Relaxed surfaces of DyPtAu (I4mm)

Miller indices refer to the conventional cell with roughly a = 3.6 Å, c = 9.1 Å. A slab's termination, or an adsorbate's site, needn't be the most stable one. Unless it was free, the lattice is the bulk crystal's, which may come from another functional.

A (110) slab (6 Au, 6 Dy and 6 Pt atoms), relaxed in r2SCAN:
18
Lattice="5.1698 0 0 -2.5849 4.4662 0 0 0 28.2644" pbc="T T F"
Au 2.585 1.469 7.686
Dy 2.585 4.447 7.668
Pt 0 3.051 7.867
Pt 2.585 3.143 10.18
Dy 2.585 0.017 10.28
Au 0 1.531 10.259
Pt 0 3.075 12.827
Dy 2.585 4.46 12.83
Au 2.585 1.54 12.855
Au 0 1.54 15.409
Pt 2.585 3.075 15.437
Dy 0 4.46 15.434
Dy 0 0.017 17.984
Au 2.585 1.531 18.005
Pt 0 3.143 18.084
Pt 2.585 3.051 20.397
Au 0 1.469 20.579
Dy 0 4.447 20.596

A (001) slab (3 Au, 3 Dy and 3 Pt atoms), relaxed in r2SCAN with the first 3 atoms held:
9
Lattice="3.6556 0 0 0 3.6556 0 0 0 27.1939" pbc="T T F"
Pt 1.828 1.828 12.136
Dy 0 0 13.519
Au 1.828 1.828 15.058
Pt 0 0 7.775
Dy 1.828 1.828 9.023
Au 0 0 10.66
Pt 0 0 16.58
Dy 1.828 1.828 17.971
Au 0 0 19.578

A (112) slab (7 Au, 7 Dy and 7 Pt atoms), relaxed in r2SCAN with the first 9 atoms held:
21
Lattice="5.1698 0 0 0 5.1603 0 0 0 30.2267" pbc="T T F"
Pt 0 0.073 12.144
Dy 2.585 1.27 12.837
Au 0 2.601 13.608
Pt 2.585 3.938 14.382
Dy 0 5.135 15.075
Au 2.585 1.306 15.845
Pt 0 2.643 16.619
Dy 2.585 3.841 17.312
Au 0 0.012 18.082
Pt 0 2.991 7.901
Au 0 0.435 8.295
Dy 2.585 3.995 8.438
Pt 2.585 1.388 9.896
Dy 0 2.516 10.583
Au 2.585 3.937 11.336
Pt 2.585 1.331 18.934
Dy 0 2.568 19.499
Au 2.585 3.865 20.389
Pt 0 0.095 21.076
Dy 2.585 1.235 21.742
Au 0 2.755 22.309
